Relaxed structures: amorphous Si0.8Sc0.2O1.16N0.5 on 4H-SiC

The learned potential PET-MAD made the insulator by melting and quenching. DFT then relaxed each cell, the stacks only partly.

A cell of the glass alone (N23O51Sc9Si36), relaxed in r2SCAN:
119
Lattice="11.4337 -0.194 0.0402 -0.194 11.8708 0.1215 0.0402 0.1215 11.8114" pbc="T T T"
O 5.699 1.741 0.223
Si 0.717 4.496 0.228
Si 9.372 3.295 0.342
Si 3.257 4.633 0.34
Si 0.325 0.321 0.401
N 5.126 10.654 0.704
N 7.809 11.658 0.667
O 8.94 4.739 0.903
Si 7.416 5.305 0.993
Si 1.013 9.337 0.985
O 2.46 10.124 1.063
O 4.247 3.784 1.29
O 2.191 5.363 1.327
N -0.122 10.604 1.325
Sc 7.194 1.68 1.476
Si 6.732 10.705 1.452
O 7.496 6.788 1.629
O 0.394 1.273 1.686
O 9.517 2.408 1.788
O 0.333 3.945 1.844
Si 3.822 10.492 1.826
O 6.699 4.284 2.13
O 9.379 8.664 2.109
O 6.933 9.26 2.097
O 1.008 8.215 2.174
O 3.904 0.147 2.298
Si 11.053 2.319 2.328
Si 5.18 3.915 2.624
Si 7.928 8.04 2.576
Si 10.24 9.897 2.731
O 4.202 9.339 2.838
O 6.671 11.77 2.828
O 5.447 2.287 2.95
Sc 2.209 4.186 3.129
O 9.242 11.088 3.342
Si 4.103 1.377 3.412
N 2.783 2.349 3.619
N 4.273 4.809 3.716
Si 8.116 -0.035 3.8
Si 0.783 8.177 3.785
O 11.28 2.09 3.878
O 7.866 7.752 4.144
N 11.04 9.184 4.127
O 8.374 1.514 4.2
Si 3.85 8.777 4.276
O 0.648 6.656 4.362
O 9.6 3.925 4.521
O 4.662 7.436 4.496
O 2.224 8.637 4.497
O 4.467 0.864 4.921
Si 11.039 3.211 5.03
Si 4.37 5.9 4.989
N 1.131 4.134 5.142
O 7.19 11.141 5.207
Si 8.776 2.705 5.339
O 4.054 9.906 5.39
Si 1.269 5.753 5.629
Sc 2.838 2.418 5.711
O 2.876 6.056 5.711
Si 10.842 9.551 5.858
O 0.54 10.972 5.982
O 5.454 5.501 6.098
O 10.199 2.39 6.176
O 7.489 3.126 6.156
Sc 8.139 7.793 6.153
Sc 5.104 11.345 6.184
N 9.195 9.695 6.285
Sc 2.223 9.323 6.647
Si 8.086 10.892 6.628
O 1.754 1.287 6.749
N 0.316 8.572 6.682
O 8.808 0.487 6.952
Sc 6.019 3.991 7.112
O 0.558 5.995 7.051
O 4.444 2.697 7.235
O 9.53 6.844 7.157
O 6.658 8.219 7.396
Si 0.723 11.875 7.385
Si 11.06 7.08 7.584
N 6.66 10.802 7.611
O 4.19 0.228 7.727
N 4.128 9.453 7.982
O 1.882 10.782 8.092
Si 5.848 9.306 8.253
Si 9.681 0.635 8.36
N 10.892 11.707 8.402
Si 4.588 1.648 8.522
Si 3.402 10.788 8.736
O 9.838 2.201 8.945
N 6.144 1.27 9.12
O 5.839 4.375 9.089
O 11.289 7.244 9.208
Si 6.754 11.597 9.194
O 0.945 2.436 9.436
O 5.251 7.005 9.437
N 8.545 0.025 9.556
O 2.381 7.38 9.782
N 3.678 2.046 9.881
N 6.142 10.036 9.868
Si 10.912 2.239 10.156
Si 5.641 5.565 10.22
Si 3.884 7.235 10.367
Si 0.86 7.386 10.428
N 3.637 11.015 10.362
Si 2.155 2.356 10.473
Sc 6.541 2.897 10.506
Si 4.843 9.986 10.969
Si 8.877 0.63 11.12
N 4.118 5.708 11.064
N 10.608 0.792 11.161
N 10.853 3.534 11.293
N 6.795 5.095 11.307
O 4.261 8.503 11.302
N 8.312 2.352 11.406
O 0.539 6.101 11.353
O 0.822 8.722 11.381
Sc 4.118 0.763 11.494
O 1.847 0.947 11.471
N 2.127 3.727 11.454

A cell of the glass alone (N23O51Sc9Si36), relaxed in r2SCAN:
119
Lattice="11.8358 -0.4087 0.0607 -0.4087 11.4838 -0.1644 0.0607 -0.1644 11.8291" pbc="T T T"
Si 3.736 10.065 -0.009
N 2.279 7.083 0.265
Si 6.275 8.027 0.285
O 6.794 0.17 0.429
O 2.912 4.277 0.514
N 11.517 8.29 0.46
Si 1.357 8.478 0.463
Si 8.382 0.448 0.916
O 7.462 9.039 0.855
O 8.367 2.005 1.128
N 4.323 2.509 1.336
Si 9.604 3.097 1.276
N 1.525 1.927 1.438
N 5.753 7.007 1.429
N 3.797 10.365 1.678
Si 2.704 2.95 1.795
Sc 5.191 0.803 1.964
O 11.511 -0.354 2.099
O 10.754 2.214 2.077
O 1.546 8.959 2.088
Si 0.157 1.593 2.28
N 8.509 -0.276 2.449
Sc 11.224 9.304 2.394
Si 7.819 9.522 2.374
O 8.968 4.062 2.455
Si 2.936 9.435 2.842
Si 5.597 7.643 2.904
O 9.194 8.844 3.011
O 2.599 3.503 3.339
O 6.421 1.184 3.364
O 3.926 8.079 3.364
N 6.514 9.058 3.374
Si 7.896 0.708 3.752
O 3.449 1.1 4.041
Si 8.635 3.717 3.963
O 8.362 6.657 4.007
O 11.101 7.636 4.044
N 0.588 1.716 4.073
O 8.707 2.041 4.279
Si 2.242 2.238 4.327
N 5.601 6.578 4.256
Si 9.513 7.787 4.349
O 7.193 4.338 4.434
N 2.387 9.99 4.353
O 11.326 10.149 4.461
O 2.869 5.914 4.686
Si 7.093 5.917 4.759
Si 4.032 6.964 4.768
Si 6.35 9.939 4.841
O 4.889 10.662 4.825
O 7.487 11.095 4.805
Si 3.361 11.269 4.824
O 9.722 4.205 5.026
Si 0.167 0.508 5.229
Sc 0.599 9.063 5.273
Sc 1.469 4.832 5.672
O 2.423 2.92 5.809
N 9.271 8.272 5.976
Sc 10.128 2.649 6.085
O 1.447 0.419 6.215
O 1.154 7.288 6.2
O 10.75 0.483 6.331
O 7.264 6.334 6.335
N 3.9 7.776 6.315
N 6.458 8.954 6.253
O 3.923 0.566 6.454
Si 7.774 7.862 6.629
N -0.041 3.946 6.724
Si 2.461 7.237 7.113
O 6.673 0.707 7.238
Si 5.034 8.745 7.177
O 0.252 9.629 7.209
O 2.512 5.597 7.404
Si 5.143 0.323 7.525
Sc 2.278 1.57 7.48
O 4.526 10.223 7.694
N 9.163 1.751 7.871
Sc 10.296 8.765 7.902
Si 10.389 0.6 8.019
O 4.369 4.044 8.206
Si 7.582 1.608 8.327
Si 0.155 3.495 8.313
O 8.023 7.945 8.279
O 6.797 3.049 8.397
O 11.775 1.421 8.53
O 2.503 8.02 8.547
O 1.848 3.4 8.591
O 5.421 8.02 8.623
N 4.592 1.438 8.718
Si 2.938 4.642 8.674
N 9.699 10.632 8.696
Si 5.318 3.018 9.012
Sc 1.319 9.611 9.014
O 2.459 0.045 9.147
O 11.314 4.078 9.4
Si 6.862 8.276 9.41
O 11.552 8.143 9.513
O 7.16 0.955 9.8
N 7.11 9.895 9.905
Si 3.69 0.696 9.989
N 2.976 5.459 10.088
Si 8.863 10.184 10.127
Sc 3.462 7.485 10.401
O 5.274 3.406 10.609
O 9.408 8.694 10.563
Si 6.541 -0.281 10.651
O 10.434 6.155 10.731
O 6.842 7.264 10.668
N 4.378 11.158 10.702
O 3.155 1.988 10.79
Si 10.926 4.578 10.934
Si 10.733 7.729 10.893
N 2.343 9.304 11.14
O 9.378 -0.27 11.544
Si 2.107 5.365 11.547
O 4.954 8.703 11.472
O 0.583 4.949 11.583
Si 4.116 2.992 11.66
N 9.88 3.626 11.678

A cell of the glass alone (N23O51Sc9Si36), relaxed in r2SCAN:
119
Lattice="11.6823 -0.1457 0.0113 -0.1457 11.9931 -0.1874 0.0113 -0.1874 11.6671" pbc="T T T"
Si 0.736 11.118 -0.089
O 10.802 6.066 0.079
Si 2.917 5.31 0.191
Si 6.96 0.827 0.391
N 1.409 9.544 0.41
O 4.174 9.75 0.459
O 5.629 11.798 0.533
O 10.289 1.455 0.579
O 8.352 3.717 0.687
N 1.425 4.821 0.749
O 6.197 6.585 0.727
O 3.977 4.761 1.35
Si 1.866 1.79 1.414
N 1.266 0.196 1.51
Si 4.933 10.722 1.529
Si 10.624 6.436 1.605
O 7.318 1.605 1.796
O 9.02 6.562 1.917
O 11.196 7.903 1.872
Si 0.943 8.828 1.898
Si 10.817 1.666 2.049
N 0.518 2.749 2.148
Si 8.16 2.97 2.103
N 3.262 2.179 2.337
Si 0.841 4.434 2.323
Sc 5.559 5.898 2.431
O 6.202 10.108 2.36
O 2.017 7.806 2.483
O 11.254 5.265 2.608
O 3.926 11.262 2.635
Si 3.513 3.784 2.673
O 9.543 2.371 2.829
Si 0.57 11.668 2.846
O 0.524 10.078 2.906
O 8.381 9.008 3.036
O 10.875 0.319 3.08
Si 8.562 7.408 3.195
O 7.646 3.881 3.343
O 5.004 4.002 3.404
N 2.181 4.587 3.498
O 7.061 6.857 3.597
N 4.484 7.124 3.605
Si 7.188 9.949 3.61
Sc 3.587 0.736 3.964
O 1.486 0.321 4.289
Sc 2.414 7.1 4.276
O 9.617 7.066 4.351
Si 5.784 7.562 4.511
N 7.9 11.327 4.455
N 5.648 1.466 4.582
Sc 9.668 1.076 4.686
Si 5.238 3.074 4.793
O 0.549 7.76 4.923
N 6.378 9.12 4.936
O 10.156 9.443 5.143
Sc 8.399 3.76 5.203
O 10.238 2.951 5.327
O 3.702 3.159 5.286
Si 2.332 4.111 5.299
Si 10.708 7.896 5.255
Si 6.834 0.554 5.367
O 7.979 1.705 5.706
Si 9.189 10.6 5.665
O 6.201 3.982 5.808
N 1.235 2.95 5.893
O 5.881 6.685 5.858
N 3.385 0.475 6.047
N 2.593 5.615 5.988
O 10.298 -0.121 6.078
Sc 1.446 0.873 6.395
Si 11.414 3.266 6.442
N 5.906 11.434 6.411
Si 6.566 5.417 6.542
Si 6.591 9.801 6.516
O 11.366 4.858 6.63
N 8.243 5.368 6.555
N 10.367 7.345 6.841
O 8.183 10.034 6.824
Si 4.257 11.669 6.79
N 3.017 8.206 6.896
Si 2.598 6.607 7.327
Si 11.386 6.175 7.54
Si 9.037 6.518 7.528
O 10.965 2.388 7.73
O 5.951 8.778 7.705
O 6.049 5.785 8.033
O 1.126 6.642 8.128
Si 3.269 9.208 8.143
N 3.622 10.833 8.113
O 1.529 0.423 8.319
Si 6.404 7.345 8.411
O 8.006 7.445 8.386
O 10.142 5.834 8.645
O 3.547 6.206 8.653
Si 2.74 -0.008 9.28
Si 10.532 2.353 9.305
O 3.851 1.199 9.399
O 9.078 3.148 9.488
O 10.219 0.831 9.711
N 3.295 8.667 9.766
Si 3.877 7.105 9.927
O 5.659 7.152 9.952
N 11.547 3.378 10.217
Sc 9.942 4.871 10.445
O 7.855 5.436 10.424
O 2.808 4.202 10.47
N 2.188 11.095 10.496
Sc 7.427 3.309 10.601
O 5.596 4.374 10.684
Sc 4.118 2.455 10.794
Si 1.301 3.46 11.05
Si 6.38 5.786 10.958
Si 9.979 0.069 11.149
O 6.242 1.759 11.086
Si 2.847 9.644 11.181
N 10.847 10.799 11.174
O 8.297 -0.011 11.365
O 3.481 6.556 11.384
N 2.123 2.042 11.476

A cell of the glass alone (N23O51Sc9Si36), relaxed in r2SCAN:
119
Lattice="11.8267 -0.2679 -0.1881 -0.2679 11.6336 -0.2186 -0.1881 -0.2186 12.2574" pbc="T T T"
Si 11.148 9.852 -0.339
Sc 7.763 0.704 0.073
Si 4.96 2.517 0.318
Si 7.494 6.905 0.429
O 10.749 11.276 0.37
O 11.235 6.715 0.488
Sc 1.304 7.127 0.542
N 7.582 8.592 0.516
N 11.453 2.352 0.789
O 3.46 2.779 0.862
Si 4.258 8.958 0.853
O 0.392 9.405 0.91
O 6.586 11.028 0.867
O 3.575 7.448 1.062
O 6.158 1.992 1.3
Sc 1.714 3.571 1.356
Si 10.683 0.978 1.549
O 3.165 10.001 1.46
Si 6.871 9.639 1.607
O 9.023 1.252 1.665
O 7.64 6.148 1.843
N 2.154 5.556 1.981
O 5.439 8.933 1.97
Si 3.732 6.316 2.269
O 5.14 5.571 2.426
Si 0.265 9.349 2.536
O 0.85 7.82 2.809
Sc 7.332 2.07 2.884
O 10.637 9.256 2.919
Si 6.708 5.536 3.019
O 7.72 9.899 2.963
Si 2.893 10.548 2.959
O 1.262 10.528 3.098
N 11.172 0.665 3.184
O 7.129 4.008 3.32
Si 1.602 6.498 3.347
O 3.894 0.339 3.428
N 1.475 3.026 3.619
N 3.196 6.944 3.777
Si 0.513 1.78 4.115
N 6.677 0.443 4.179
O 6.825 6.633 4.24
O 3.361 9.595 4.164
Si 7.123 10.531 4.365
Sc 10.348 10.451 4.403
O 0.933 5.536 4.453
Si 5.049 0.765 4.553
Si 1.813 4.18 4.819
O 4.79 2.284 4.936
N 5.931 9.366 4.927
O 3.449 4.623 4.996
Si 3.598 6.281 5.267
Si 6.35 7.725 5.367
Si 4.363 9.821 5.413
N 8.487 10.397 5.422
O 0.653 1.41 5.687
O 11.491 9.465 5.689
O 4.635 -0.155 5.895
N 4.92 7.029 5.991
N 1.539 3.856 6.502
O 7.461 8.039 6.526
Sc 4.379 3.141 6.601
N 2.527 6.613 6.608
Si 8.293 9.435 6.826
N 3.69 9.361 6.896
Si 1.304 2.209 6.998
O 6.158 3.84 7.039
Si 3.807 7.711 7.203
Si 11.234 9.211 7.246
O 2.773 1.597 7.337
Si 2.095 5.21 7.53
O 9.671 8.885 7.484
Sc 3.266 11.256 7.684
O 3.696 4.723 7.932
O 0.154 2.108 8.129
O 7.638 10.329 8.082
O -0.25 10.901 8.181
O 0.24 8.355 8.335
Si 6.433 3.645 8.595
N 4.384 7.361 8.732
O 5.379 2.312 8.853
O 7.989 3.281 9.009
N 1.316 5.298 8.996
Si 4.486 5.718 9.038
O 4.803 11.231 9.003
N 9.578 0.852 9.164
O 2.146 10.831 9.185
Si 11.231 1.296 9.273
Si 8.112 11.219 9.353
N 5.932 4.943 9.549
Si 0.615 10.915 9.586
Si 8.484 2.002 9.846
Sc 5.21 8.987 9.811
Si 5.548 1.005 9.851
N 7.224 0.881 10.024
Sc 11.448 4.711 10.025
Si 0.256 8.12 9.97
O 10.766 6.73 10.1
O 11.085 2.665 10.198
O 7.034 8.426 10.151
O 0.419 0.724 10.394
Si 2.099 5.809 10.452
N 3.73 5.442 10.579
N 0.014 9.727 10.625
N 1.542 7.393 10.783
N 8.23 10.639 10.919
Si 5.274 5.021 11.169
O 4.843 1.252 11.294
Si 8.059 9.002 11.292
O 8.885 2.253 11.437
O 10.31 4.419 11.613
O 1.22 4.958 11.611
Si 9.98 6.881 11.628
N 9.692 8.549 11.618
O 4.431 9.011 11.591
O 8.5 6.226 11.677
Si 10.405 2.852 11.798
O 5.419 3.666 11.986
O 5.902 6.221 12.022

A cell of the glass alone (N23O51Sc9Si36), relaxed in r2SCAN:
119
Lattice="11.6861 -0.2511 -0.1326 -0.2511 11.8568 0.3004 -0.1326 0.3004 11.8428" pbc="T T T"
O 5.646 9.877 0.234
O 3.14 8.962 0.339
O 7.063 0.208 0.417
Si 4.029 10.274 0.444
N 8.767 2.986 0.462
Sc 8.943 1 0.687
N 3.065 2.041 0.98
O 5.172 5.826 1.153
O 1.503 7.347 1.506
O 4.206 10.807 1.99
O 10.165 1.707 2.355
Si 3.563 2.581 2.421
O 4.814 3.617 2.401
Sc 6.431 10.575 2.392
O 8.194 -0.085 2.528
Sc 8.784 3.381 2.49
O 0.756 9.585 2.511
Si 5.268 5.14 2.618
O 0.55 0.275 2.847
O 11.151 6.895 2.827
Si 0.87 7.987 2.842
O 6.867 5.051 3.071
O 4.379 1.307 3.171
O 7.389 9.161 3.281
Si 3.921 11.545 3.422
Si 11.136 0.956 3.461
N 9.318 4.963 3.707
O 4.414 5.954 3.671
Si 0.915 10.71 3.695
N 2.547 3 3.784
O 7.879 2.028 3.859
O 2.506 11.041 3.944
Si 8.556 0.504 3.983
Si 10.756 5.8 3.961
O 1.733 7.787 4.202
N 5.412 11.264 4.222
N 10.091 -0.085 4.33
Si 7.804 5.425 4.41
O 4.463 8.851 4.446
Si 1.122 3.495 4.579
N 0.375 5.018 4.649
Sc 5.936 1.478 4.789
N -0.052 2.297 4.774
Si 7.751 8.762 4.779
Sc 3.601 7.184 4.905
N 7.952 7.061 5.022
N 0.204 10.097 5.071
Si 5.204 9.961 5.324
Si 3.269 2.663 5.373
O 7.842 0.19 5.495
N 4.822 3.2 5.479
N 10.793 6.671 5.498
Si 10.422 10.407 5.527
N 9.264 9.135 5.551
O 3.373 1.05 5.782
N 7.166 4.724 5.82
O 6.603 9.299 5.838
O 1.893 3.291 6.125
Si 9.397 7.465 6.056
Si 0.186 5.705 6.245
Sc 1.081 8.461 6.201
Si 6.068 3.641 6.534
O 4.781 6.693 6.642
O 4.485 10.712 6.588
Si 8.11 1.286 6.703
Sc 11.499 2.016 6.706
O 1.452 6.485 6.746
O 3.012 8.471 6.703
N 6.714 2.075 6.758
Sc 6.882 6.416 6.95
O 10.839 11.059 7.012
Si 3.315 11.675 7.135
O 11.183 4.404 7.207
O 1.926 10.866 7.322
N 9.525 1.514 7.53
N 8.906 6.987 7.559
Si 3.921 7.596 7.691
O 5.648 4.345 7.971
O 0.166 9.1 8.017
O 0.909 0.921 8.059
Si 0.479 10.999 8.074
O 4.057 0.413 8.244
O 5.053 8.444 8.528
O 3.038 6.783 8.773
Si 11.225 4.324 8.916
O 0.163 3.049 8.976
Si 9.504 0.814 9.098
O 8.73 11.145 9.142
N 6.809 6.365 9.189
Sc 8.94 6.729 9.43
Si 0.603 1.575 9.54
Si 6.085 4.833 9.469
O 0.753 5.554 9.516
Si 6.087 7.844 9.63
Si 4.642 0.647 9.714
O 7.359 8.851 9.703
Si -0.092 9.126 9.697
O 0.411 10.707 9.705
N 9.779 4.508 9.763
O 10.903 0.694 9.939
Si 1.889 6.656 9.896
N 9.96 8.693 10.037
O 5.919 11.872 10.041
O 7.172 3.815 10.055
Si 8.669 9.772 10.058
O 8.725 1.759 10.218
O 4.322 2.172 10.217
O 4.869 5.048 10.518
N 1.054 8.09 10.478
O 1.733 1.693 10.589
Si 8.661 3.467 10.597
O 5.289 7.63 11.004
N 3.48 11.859 11.329
Si 3.174 1.682 11.375
N 2.8 6.559 11.372
O 8.053 10.563 11.417
Si 6.563 11.269 11.403
Si 4.479 6.289 11.502
Si 2.027 7.99 11.932

A cell of the glass alone (N23O51Sc9Si36), relaxed in r2SCAN:
119
Lattice="11.8016 -0.046 -0.0599 -0.046 11.8195 0.278 -0.0599 0.278 11.6809" pbc="T T T"
N 0.989 1.133 0.042
Si 11.387 4.748 0.18
Si 10.185 9.679 0.29
O 3.456 0.351 0.491
Si 2.526 1.71 0.496
Si 5.401 9.124 0.47
Si 4.262 4.106 0.644
O 3.181 5.321 0.89
Si 11.789 0.194 1.073
Si 1.922 6.342 1.085
N 10.426 3.878 1.247
O 7.691 4.326 1.266
N 0.436 5.614 1.564
O 10.62 1.108 1.737
O 9.823 9.529 1.857
O 2.231 2.308 2.007
O 4.989 8.685 1.98
O 4.84 3.52 2.098
Si 8.961 3.865 2.109
O 2.487 7.526 2.079
Si 11.224 4.685 2.603
O 8.63 2.39 2.765
Si 3.66 8.376 2.825
N 0.402 11.153 2.789
Si 9.791 1.328 3.09
O 3.01 9.888 3.057
Si 1.923 3.048 3.382
N 9.653 4.862 3.362
Si 1.562 10.324 3.484
Si 4.686 4.073 3.634
O 5.225 5.591 3.554
Sc 10.356 9.877 3.592
N 0.439 3.875 3.676
O 3.077 4.043 3.856
O 9.25 11.678 3.864
O 6.629 7.672 4.341
O 4.027 7.772 4.275
O 10.618 1.8 4.414
O 1.541 1.939 4.562
Si 5.3 6.799 4.649
O 0.966 9.522 4.725
N 8.711 9.485 4.803
Si 0.102 2.716 4.879
Si 9.026 5.262 4.907
O 4.261 0.743 5.029
O 9.107 6.878 4.971
N 5.276 3.349 5.123
O 7.492 4.779 5.094
Si 7.975 8.037 5.175
Si 8.443 11.078 5.251
N 7.036 11.913 5.49
Si 4.48 2.107 6.003
Si 5.495 11.736 5.989
Si 6.215 4.502 6.105
O 9.877 4.571 6.094
N 5.274 6.011 6.165
Si 1.244 9.385 6.385
N 0.129 3.112 6.532
O 5.16 10.228 6.496
O 9.277 11.597 6.552
O 1.434 7.832 6.673
O 7.463 7.951 6.723
O 2.66 10.16 6.776
O 5.533 1.126 6.956
Sc 7.818 1.018 7.144
N 3.227 2.482 7.099
N -0.009 10.176 7.119
O 9.474 2.151 7.235
Si 10.367 3.492 7.2
O 1.243 0.852 7.25
Si 1.518 2.452 7.273
Sc 11.011 0.17 7.408
O 9.937 8.189 7.506
Si 4.034 9.573 7.494
N 6.573 3.991 7.667
Si 4.777 6.404 7.783
Si 8.48 7.705 7.949
N 4.103 7.988 8.002
Sc 3.032 0.343 8.081
Si 11.06 9.13 8.184
O 3.674 5.322 8.367
N 8.642 6.099 8.39
Sc 1.938 7.187 8.446
Si 7.167 5.181 8.748
O 1.494 3.063 8.849
N 10.596 4.097 8.79
O 1.063 5.566 8.837
N 6.032 6.435 8.94
O 4.087 10.502 8.857
O 7.743 11.537 8.937
O 10.109 10.29 8.954
Sc 3.671 3.434 9.101
O 7.872 8.831 9.074
O 11.295 0.93 9.198
N 0.277 8.297 9.242
Si 0.417 4.251 9.405
O 4.132 1.23 9.539
Si 8.564 10.304 9.534
Si 9.521 5.251 9.597
Sc 5.767 8.233 9.735
O 1.733 11.512 10.019
N 7.983 4.604 10.207
Si 0.413 0.375 10.408
Si 11.63 7.539 10.623
N 10.61 6.075 10.692
Sc 3.468 10.904 10.89
O 0.532 4.147 11.026
O 8.76 10.274 11.132
O 4.052 9.018 11.161
Sc 5.169 1.311 11.296
O 1.345 7.228 11.329
N 3.518 3.126 11.375
O 6.62 2.567 11.472
Si 6.986 4.14 11.516
O 5.509 4.914 11.489
O 6.519 8.55 11.515
O 10.794 8.548 11.562
O 5.388 11.025 11.843
N 11.247 11.217 11.769
